Relaxed structures: Fm-3m ThO2(111) on Fm-3m CeO2(111)

1 cell of ThO2(111) on 1 of CeO2(111), with [01-1] along [10-1]; the film is strained by −3.0% and −3.0% in the plane and +3.5% along its normal. The learned potential PET-MAD placed the film on the substrate, for up to three pairs of terminations. DFT then relaxed up to 6 Å on each side of the interface, with the rest of the substrate held and the rest of the film rigid, and the same atoms of each slab alone.

The interface (6 Ce, 24 O and 6 Th atoms), relaxed in r2SCAN+rVV10:
36
Lattice="3.8341 0 0 -1.917 3.3204 0 0 0 50.4" pbc="T T F"
O 0.004 0.002 6.676
Ce 1.919 1.106 7.431
O 0.002 2.215 8.229
O 1.918 1.107 9.75
Ce -0.002 2.216 10.546
O 0 0 11.321
O 0 2.214 12.883
Ce 0 0 13.666
O 1.917 1.107 14.448
O 0 0 16.014
Ce 1.917 1.107 16.796
O 0 2.214 17.579
O 1.917 1.107 19.141
Ce 0 2.213 19.924
O 1.917 3.32 20.707
O 0 2.213 22.269
Ce 1.917 3.32 23.052
O 1.917 1.106 23.837
O 1.917 3.319 25.444
Th 1.917 1.105 26.29
O 0 2.212 27.141
O 1.917 1.105 28.773
Th 0 2.212 29.624
O 1.917 3.319 30.476
O 0 2.212 32.096
Th 1.917 3.319 32.953
O 1.916 1.105 33.808
O 1.917 3.319 35.436
Th 1.917 1.105 36.293
O -0.001 2.212 37.149
O 1.917 1.105 38.777
Th -0.001 2.21 39.645
O 1.917 3.319 40.508
O -0.002 2.214 42.033
Th 1.916 3.319 42.916
O 1.915 1.103 43.729

The strained slab of Fm-3m ThO2(111) alone (12 O and 6 Th atoms), relaxed in r2SCAN+rVV10:
18
Lattice="3.8341 0 0 -1.917 3.3204 0 0 0 32" pbc="T T F"
O 1.917 3.312 6.874
Th 1.917 1.099 7.702
O 0 2.205 8.564
O 1.917 1.099 10.139
Th 0 2.205 11.002
O 1.918 3.312 11.854
O 0 2.205 13.476
Th 1.918 3.312 14.333
O 1.917 1.098 15.188
O 1.917 3.312 16.816
Th 1.918 1.098 17.673
O 0 2.205 18.529
O 1.917 1.098 20.157
Th 0 2.204 21.025
O 1.917 3.312 21.887
O -0.001 2.207 23.413
Th 1.917 3.313 24.296
O 1.916 1.097 25.109
